Relaxed structures: amorphous Al55Ca26P19 oxide

A learned potential made each cell by melting and quenching, and DFT then relaxed it at 0 K.

A cell of the glass, with its volume free (Al21Ca10O59P7), relaxed in r2SCAN+rVV10:
97
Lattice="10.5505 0 0 0 10.5505 0 0 0 10.5505" pbc="T T T"
O 5.674 4.769 0.042
O 1.349 1.527 0.217
O 4.714 8.847 0.169
O 7.818 2.942 0.322
Ca 0.803 9.901 0.447
Ca 8.323 7.662 0.465
Al 8.731 4.374 0.999
O 9.592 0.761 1.066
O 6.017 0.66 1.308
O 4.094 2.5 1.316
P 3.04 3.607 1.392
Al 0.339 1.902 1.644
O 7.658 5.691 1.74
Al 5.813 5.028 1.805
O 9.823 3.357 1.896
O 0.765 5.992 1.946
O 3.802 4.822 2.003
Ca 7.925 1.723 2.235
O 1.859 3.209 2.25
O 0.683 8.478 2.177
Al 4.841 1.302 2.384
O 6.438 3.666 2.725
P 1.219 7.181 2.792
O 3.611 0.253 2.946
O 2.776 7.194 2.915
O 0.763 0.853 3.019
O 7.672 8.157 3.027
O 5.519 6.255 3.071
Al 7.363 6.309 3.531
Ca 0.229 4.4 3.626
Al 3.784 5.762 3.758
O 8.379 10.494 3.844
Al 2.237 0.744 3.916
O 5.701 1.652 3.968
Ca 3.932 8.855 4.015
O 8.786 5.405 4.17
O 0.603 7.146 4.208
P 7.562 9.153 4.178
Ca 0.027 9.421 4.169
O 8.783 2.32 4.4
Al 6.032 3.387 4.392
O 2.238 5.013 4.431
O 6.149 9.596 4.512
O 4.552 4.27 4.756
O 2.067 9.806 4.912
O 2.496 2.004 5.077
P 8.732 1.047 5.17
Al 2.956 3.64 5.272
O 6.86 6.634 5.303
O 3.952 6.917 5.325
O 8.411 8.649 5.335
Al 5.748 0.783 5.504
O 9.989 0.541 5.795
O 7.087 3.885 5.788
Al 8.597 4.84 5.793
O 7.494 0.841 6.047
Ca 1.766 6.805 6.113
Al 5.378 6.543 6.225
O 10.274 4.08 6.27
O 5.251 2.263 6.486
O 4.587 10.449 6.503
Al 7.798 7.628 6.7
Ca 1.595 0.248 6.89
O 2.245 4.039 6.857
O 8.614 6.059 7.114
O 6.042 7.978 7.191
O 0.623 8.458 7.233
Al 6.092 3.652 7.295
P 0.811 4.197 7.391
O 5.312 5.311 7.536
Al 5.106 9.334 7.725
O 8.71 8.699 7.819
Al 4.593 1.407 7.974
O 0.776 5.6 7.978
P 10.152 8.813 8.319
O 2.903 1.482 8.38
O 3.606 8.74 8.439
O 0.616 3.105 8.465
O 7.465 3.993 8.47
O 10.476 10.281 8.726
O 5.354 2.755 8.829
Al 8.356 5.511 8.783
O 5.547 0.087 8.856
Al 5.545 5.922 9.235
O 7.122 6.636 9.345
Al 1.98 2.457 9.494
O 10.255 7.98 9.623
Ca 8.708 0.858 9.678
O 4.039 6.67 9.689
Al 6.503 3.391 9.907
P 3.64 8.143 9.876
O 9.39 5.296 10.183
Ca 1.057 6.106 10.205
O 7.602 9.582 10.366
O 2.576 3.921 10.473
O 2.277 8.176 10.482
Al 5.99 10.093 10.533

A cell of the glass, with its volume free (Al22Ca10O63P8), relaxed in r2SCAN+rVV10:
103
Lattice="10.9581 0 0 0 10.9581 0 0 0 10.9581" pbc="T T T"
O 5.891 9.874 0.053
O 0.816 2.878 0.179
O 6.794 1.419 0.33
O 10.465 8.969 0.375
Al 2.961 0.529 0.541
O 9.437 6.696 0.616
O 8.019 8.771 0.638
O 3.824 8.407 0.75
Al 7.431 10.638 0.758
O 8.741 3.115 0.99
P 9.329 8.12 1.112
O 1.455 0.752 1.343
O 9.093 0.486 1.378
Ca 6.305 3.318 1.387
Al 5.101 9.63 1.642
Ca 10.203 4.84 1.698
O 3.952 0.047 1.921
O 4.142 3.764 1.948
Al 1.199 2.37 2.036
Al 3.206 7.781 2.238
Al 9.087 1.951 2.308
O 1.682 4.138 2.313
Ca 0.131 10.137 2.334
O 3.222 6.066 2.428
O 6.629 10.46 2.461
O 9.552 8.343 2.586
P 3.12 4.576 2.691
O 1.698 8.446 2.761
O 10.612 2.59 2.891
O 4.572 8.616 3.07
Al 3.685 0.835 3.476
O 2.238 1.852 3.535
O 7.873 2.051 3.534
O 6.227 4.504 3.53
O 7.036 6.889 3.485
O 5.169 1.796 3.737
O 8.668 4.966 3.7
Al 6.706 0.776 3.781
P 7.288 5.526 4.004
Ca 7.917 8.871 4.135
O 3.401 4.271 4.197
O 9.619 10.741 4.17
Al 5.032 3.485 4.39
Al 1.331 8.011 4.431
O 0.293 6.666 4.651
Al 4.158 8.912 4.742
O 3.6 10.645 4.835
Ca 9.579 3.247 4.94
O 0.691 9.631 4.968
Al 1.64 2.386 5.113
O 6.831 10.715 5.153
O 2.862 7.876 5.262
P 10.615 10.702 5.305
O 0.348 1.14 5.437
O 6.999 5.564 5.617
O 0.741 3.655 5.909
O 5.385 8.544 5.895
O 9.184 7.997 6.026
O 5.322 3.526 6.058
Al 10.326 6.663 6.083
O 3.002 2.071 6.19
Al 3.343 0.338 6.526
O 9.247 5.233 6.451
Al 6.086 10.02 6.569
O 9.974 10.511 6.699
O 8.995 2.297 6.835
Al 3.942 3.384 7.024
P 7.818 5.426 6.965
Ca 4.029 7.01 7.083
Al 1.291 4.735 7.199
O 3.026 4.864 7.231
Al 8.93 9.15 7.3
O 4.794 10.906 7.347
O 0.456 6.252 7.438
O 1.936 10.907 7.437
O 7.453 4.094 7.696
O 7.302 9.57 7.714
Ca 0.039 1.514 7.841
P 8.019 2.605 7.949
O 7.485 6.521 7.897
O 6.833 1.747 8.089
O 4.035 2.682 8.65
O 0.936 3.647 8.713
O 9.585 8.695 8.848
O 4.74 7.947 8.963
Al 1.751 10.17 8.971
O 8.884 2.662 9.241
O 1.968 8.442 9.261
Ca 5.522 0.564 9.422
Ca 0.142 7.169 9.512
Ca 6.87 8.183 9.487
O 0.293 10.952 9.514
Al 3.588 8.648 10.006
Al 9.87 10.022 9.971
O 8.443 0.04 10.05
P 4.054 3.239 10.08
O 3.18 10.494 10.06
P 1.225 3.988 10.2
O 2.808 4.212 10.272
O 5.299 3.973 10.396
O 0.62 5.29 10.63
Al 8.459 1.757 10.744
O 3.788 1.992 10.935

A cell of the glass, with its volume free (Al21Ca10O59P7), relaxed in r2SCAN+rVV10:
97
Lattice="10.6441 0 0 0 10.6441 0 0 0 10.6441" pbc="T T T"
O 0.023 1.457 0.12
Al 6.799 0.427 0.328
Ca 1.731 3.16 0.393
Al 7.254 3.507 0.54
P 8.461 6.719 0.543
O 7.491 7.995 0.51
Ca 3.812 0.491 0.811
O 3.389 4.828 1.081
O 7.09 1.869 1.218
O 5.835 4.292 1.326
O 10.606 9.873 1.29
O 1.564 7.947 1.379
P 0.239 0.706 1.472
O 4.716 7.412 1.506
O 8.652 3.708 1.604
O 5.889 10.11 1.631
O 3.975 2.525 1.664
Al 6.137 8.329 1.652
P 4.426 3.969 1.831
O 1.675 1.033 1.9
O 8.677 6.26 1.938
O 9.936 1.292 2.525
Al 8.274 2.054 2.636
O 1.354 3.671 2.839
O 1.35 6.137 2.819
P 1.121 7.734 2.816
Al 8.532 4.78 3.063
O 6.809 8.42 3.246
O 4.405 4.291 3.349
O 10.457 8.147 3.376
O 7.718 0.576 3.516
Ca 4 6.537 3.45
Al 6.274 10.311 3.506
Ca 2.639 1.927 3.68
P 0.987 4.852 3.682
O 2.242 8.25 3.783
O 7.977 3.259 3.912
O 4.878 1.114 3.998
O 10.159 4.923 4.028
O 7.629 5.725 4.273
Ca 9.46 10.103 4.309
Al 7.165 7.343 4.621
Ca 5.96 3.215 4.847
O 1.912 5.04 4.892
O 1.056 0.206 5.025
Al 1.863 9.33 5.243
O 5.891 9.72 5.166
O 5.484 7.004 5.316
Al 4.691 0.341 5.537
O 3.541 9.627 5.596
O 8.223 8.29 5.676
O 2.283 2.392 5.863
O 9.564 1.169 6.01
Ca 8.678 4.552 6.038
Al 4.841 8.462 6.096
Al 2.648 4.071 6.207
Al 0.726 1.53 6.37
O 4.371 4.373 6.374
O 7.502 2.589 6.571
O 1.313 8.44 6.623
O 0.061 3.242 6.904
P 8.388 1.441 7
O 7.618 0.128 7.064
O 4.916 1.116 7.063
Al 5.075 5.897 7.051
O 3.838 7.293 7.13
Al 7.481 9.032 7.076
O 6.875 5.508 7.221
O 10.119 5.445 7.646
O 5.767 8.978 7.56
O 1.926 4.708 7.675
Ca 10.311 7.604 7.875
Al 2.57 8.299 7.854
P 0.443 4.299 7.984
O 0.848 0.85 8.056
O 3.346 9.89 8.214
Al 5.047 10.439 8.244
O 8.957 1.697 8.395
O 8.239 8.296 8.428
Ca 4.805 2.913 8.505
Al 6.739 5.151 8.935
O 5.003 5.548 8.891
Al 2.31 0.516 8.969
Al 10.043 0.655 9.288
O 1.791 7.718 9.321
O 0.377 3.89 9.422
O 10.383 9.517 9.375
O 6.784 3.491 9.5
O 3.092 1.947 9.575
O 5.519 0.402 9.787
Al 8.758 8.938 9.942
O 7.799 5.678 10.29
O 8.306 10.559 10.316
Ca 3.601 6.587 10.374
O 2.154 10.195 10.416
O 9.681 7.38 10.534
Al 1.018 8.895 10.563

A cell of the glass, with its volume free (Al21Ca10O59P7), relaxed in r2SCAN+rVV10:
97
Lattice="10.758 0 0 0 10.758 0 0 0 10.758" pbc="T T T"
Al 8.606 5.047 0.036
O 10.583 2.641 0.143
O 0.941 10.293 0.062
O 5.522 2.938 0.205
Ca 2.432 8.507 0.255
O 1.738 6.299 0.389
O 3.006 1.751 0.456
O 10.373 7.939 0.516
Ca 6.23 9.451 0.564
O 4.79 7.543 0.676
O 6.923 5.194 0.903
O 7.489 7.467 0.854
O 7.468 0.565 0.973
O 9.649 5.357 1.391
Al 6.352 3.634 1.521
Al 0.311 6.513 1.482
O 7.964 2.856 1.73
Ca 10.604 9.746 1.926
P 7.972 1.359 2.163
Al 3.003 1.73 2.189
Ca 10.423 3.308 2.293
O 3.561 5.7 2.39
Al 7.464 6.489 2.421
Al 4.359 7.305 2.356
O 3.31 8.704 2.499
O 9.403 1.004 2.56
O 1.59 0.797 2.712
O 1.112 5.12 2.724
O 5.894 9.585 2.685
O 2.729 3.339 2.762
O 0.285 7.598 2.906
O 4.338 0.945 3.012
O 5.533 3.544 3.001
P 2.547 4.82 3.114
O 5.875 6.934 3.247
O 7.135 1.272 3.463
O 7.783 5.072 3.547
O 8.247 7.724 3.46
Al 4.236 9.884 3.452
Al 5.528 2.005 3.827
Al 6.614 8.614 3.947
Al 9.872 7.381 4.11
P 1.424 0.289 4.21
O 0.203 10.149 4.189
O 9.329 3.318 4.449
O 2.847 4.995 4.614
O 2.766 10.408 4.6
P 8.714 4.684 4.724
O 9.853 5.734 4.828
O 5 8.955 4.851
Ca 9.43 1.063 4.982
Ca 5.627 4.728 5.03
O 7.762 9.635 5.029
O 1.121 1.483 5.106
O 5.149 2.517 5.408
O 9.81 8.177 5.684
O 7.911 4.78 6.023
P 8.682 9.126 6.152
Ca 3.282 1.666 6.271
Al 2.714 5.028 6.365
Al 4.17 8.995 6.375
O 2.583 8.207 6.584
O 9.274 10.346 6.825
O 4.322 5.556 6.861
O 2.215 3.515 6.966
O 1.365 6.092 6.983
O 7.872 8.189 7.065
O 4.031 10.552 7.053
Ca 9.525 6.215 7.366
O 5.181 8.165 7.526
P 1.816 7.435 7.633
Al 4.832 6.559 8.236
O 0.629 8.112 8.247
Al 1.535 3.053 8.472
Al 6.809 8.638 8.451
O 10.578 3.536 8.57
Al 4.529 0.034 8.666
O 1.638 1.341 8.715
O 4.623 1.793 8.804
O 2.865 6.981 8.76
Ca 10.305 10.133 8.957
O 6.143 10.216 9.046
O 9.241 1.41 9.092
O 6.423 6.995 9.123
O 8.321 9.018 9.499
Ca 6.933 1.615 9.608
P 9.77 2.727 9.635
O 8.995 6.189 9.558
O 2.624 3.878 9.659
O 4.608 5.525 9.821
O 8.446 3.541 9.893
O 3.486 10.161 9.912
Al 4.024 2.776 10.11
Al 2.848 5.586 10.06
Al 2.159 0.555 10.179
Al 8.877 7.705 10.465
Al 5.942 6.45 10.706

A cell of the glass, with its volume free (Al22Ca10O63P8), relaxed in r2SCAN+rVV10:
103
Lattice="10.8844 0 0 0 10.8844 0 0 0 10.8844" pbc="T T T"
O 3.671 10.375 0.207
O 6.659 2.644 0.325
Al 5.657 4.146 0.414
O 5.008 7.794 0.378
O 7.532 7.714 0.59
O 9.004 1.878 0.699
Al 7.828 5.991 0.869
O 4.208 3.871 1.289
Ca 8.594 9.786 1.305
P 7.628 2.103 1.382
O 2.594 1.342 1.464
Al 2.881 4.912 1.469
O 6.386 5.331 1.552
O 7.141 0.735 1.849
O 0.233 10.26 1.949
Al 3.526 10.719 1.905
Ca 10.146 3.476 2.017
O 9.232 5.711 1.954
Ca 1.257 8.189 2.072
O 1.643 3.94 2.381
O 7.882 3.043 2.534
O 9.6 8.154 2.478
O 2.74 6.26 2.602
Ca 4.748 7.735 2.67
O 3.014 9.295 2.784
Al 1.992 2.257 2.86
O 4.645 0.405 3.079
O 0.287 1.594 3.052
P 9.637 6.754 3.054
O 6.663 9.244 3.13
P 10.73 0.103 3.227
Al 6.292 0.039 3.269
O 0.264 6.573 3.38
O 9.249 10.813 3.506
Al 1.541 5.29 3.692
Ca 6.939 4.67 3.786
O 10.668 4.281 4.032
O 8.635 6.597 4.166
O 5.714 6.58 4.347
O 2.725 2.027 4.376
O 0.636 10.431 4.47
Ca 8.212 8.873 4.692
Ca 3.13 10.491 4.826
O 6.785 0.698 4.866
O 2.48 4.966 5.096
O 5.977 3.119 5.229
P 10.053 4.305 5.412
O 8.54 4.215 5.497
P 6.06 1.705 5.79
P 5.535 6.906 5.805
O 10.079 8.329 5.942
O 4.631 1.137 6.032
Al 3.134 2.174 6.048
O 4.453 7.978 6.011
Al 0.388 9.588 6.044
O 10.594 5.561 6.111
O 10.676 3.097 6.158
O 2.004 9.002 6.213
O 6.867 7.412 6.39
Al 3.368 5.1 6.528
O 5.174 5.594 6.553
O 2.094 1.044 6.8
Al 10.279 6.985 7.032
O 6.741 1.801 7.168
Al 3.03 8.027 7.177
O 3.534 3.476 7.258
Ca 7.098 4.079 7.389
O 10.72 10.507 7.486
O 2.869 6.342 7.608
Al 10.615 3.427 7.83
O 7.999 9.403 7.848
Al 7.591 7.742 7.987
Al 1.071 0.744 8.109
O 8.89 6.52 8.07
O 0.437 7.748 8.304
O 9.004 3.593 8.571
O 0.379 4.864 8.599
Al 9.315 10.255 8.562
O 3.508 8.673 8.719
O 0.107 2.029 8.779
Al 3.944 3.165 9.01
Ca 6.392 0.549 9.094
O 6.351 7.54 9.237
O 8.696 0.794 9.326
O 1.866 0.17 9.546
O 4.435 1.579 9.52
Al 9.551 5.237 9.491
O 5.086 4.401 9.571
Ca 3.948 6.497 9.607
P 0.077 7.976 9.78
Al 9.518 2.298 9.853
O 2.392 2.948 9.89
O 9.955 9.156 9.893
Al 2.681 9.548 9.928
Al 1.218 4.268 10.069
O 8.02 5.167 10.3
O 10.379 6.722 10.408
Al 2.973 1.262 10.544
O 1.375 8.412 10.538
P 6.325 8.244 10.639
O 6.585 9.722 10.558
O 10.497 3.792 10.704
O 2.244 5.47 10.812

A cell of the glass, with its volume free (Al21Ca10O59P7), relaxed in r2SCAN+rVV10:
97
Lattice="10.489 0 0 0 10.489 0 0 0 10.489" pbc="T T T"
O 9.415 1.52 0.229
O 3.654 2.008 0.267
O 10.163 5.856 0.501
Al 8.313 2.782 0.62
O 0.81 3.578 0.607
O 4.871 6.268 0.845
Al 2.087 2.369 0.991
Ca 0.715 7.835 1.128
O 6.842 2.062 1.171
Ca 7.394 5.679 1.163
O 9.672 9.595 1.187
P 10.476 4.625 1.373
O 2.817 7.626 1.423
O 1.417 0.829 1.523
O 5.246 9.823 1.595
Al 10.173 0.798 1.654
O 9.103 4.002 1.768
Ca 4.892 3.381 1.863
P 3.861 6.682 1.94
Al 6.293 0.72 2.081
O 7.461 7.687 2.059
O 2.796 2.874 2.549
Al 8.733 8.842 2.452
O 0.756 5.046 2.624
O 3.392 5.412 2.609
Ca 3.347 0.475 2.748
Al 6.142 8.657 2.705
O 7.467 10.069 2.853
O 6.372 4.745 2.967
O 4.67 7.555 2.992
O 9.559 1.514 3.139
O 5.315 1.417 3.329
O 10.069 8.073 3.253
Al 2.178 4.224 3.483
P 6.25 4.173 4.375
Al 9.912 2.601 4.469
O 1.121 3.087 4.6
Al 4.186 8.345 4.646
O 6.031 8.691 4.589
O 7.323 3.161 4.663
O 4.843 3.797 4.739
O 2.33 8.004 4.736
Ca 7.258 0.959 4.775
Al 10.318 7.77 4.945
O 3.556 10.074 4.882
O 9.552 4.345 5.078
O 2.382 5.03 5.054
O 6.634 5.418 5.374
O 8.605 7.174 5.351
Ca 3.918 1.927 5.746
Al 0.746 4.58 5.688
Al 7.361 8.373 5.716
O 0.35 9.351 5.674
Al 8.416 5.443 5.809
Al 2.458 6.586 5.8
O 4.271 6.97 5.768
O 9.511 1.669 5.922
O 0.533 6.462 5.911
Al 2.132 9.515 5.865
O 8.225 9.788 6.019
Al 9.74 0.021 6.427
O 5.854 0.98 6.582
Al 5.527 6.18 6.577
O 2.034 0.635 6.837
O 6.625 7.57 7.202
O 2.648 8.598 7.344
O 0.725 4.204 7.439
O 8.31 5.138 7.514
O 2.452 6.191 7.586
O 6.684 3.068 7.665
P 6.472 1.561 7.846
O 3.619 2.866 7.771
Ca 9.365 2.813 8.022
O 5.316 5.352 8.02
O 10.477 0.134 8.107
O 7.84 0.986 8.186
P 1.475 0.671 8.298
Al 2.167 3.685 8.317
P 2.53 7.495 8.409
Ca 10.197 6.114 8.494
O 8.743 7.98 8.56
Al 6.915 4.566 8.699
P 7.246 7.735 8.709
O 1.264 2.122 8.795
O 5.49 1.332 9.029
O 3.841 7.408 9.221
O 1.293 7.624 9.28
O 6.587 8.941 9.336
O 2.29 10.375 9.27
Al 4.419 2.815 9.379
O 7.001 6.442 9.487
O 3.013 4.503 9.645
Al 4.44 5.59 9.619
Ca 8.763 10.106 9.646
O 8.191 3.92 9.797
Ca 4.454 9.831 9.881
O 5.539 4.099 10.042
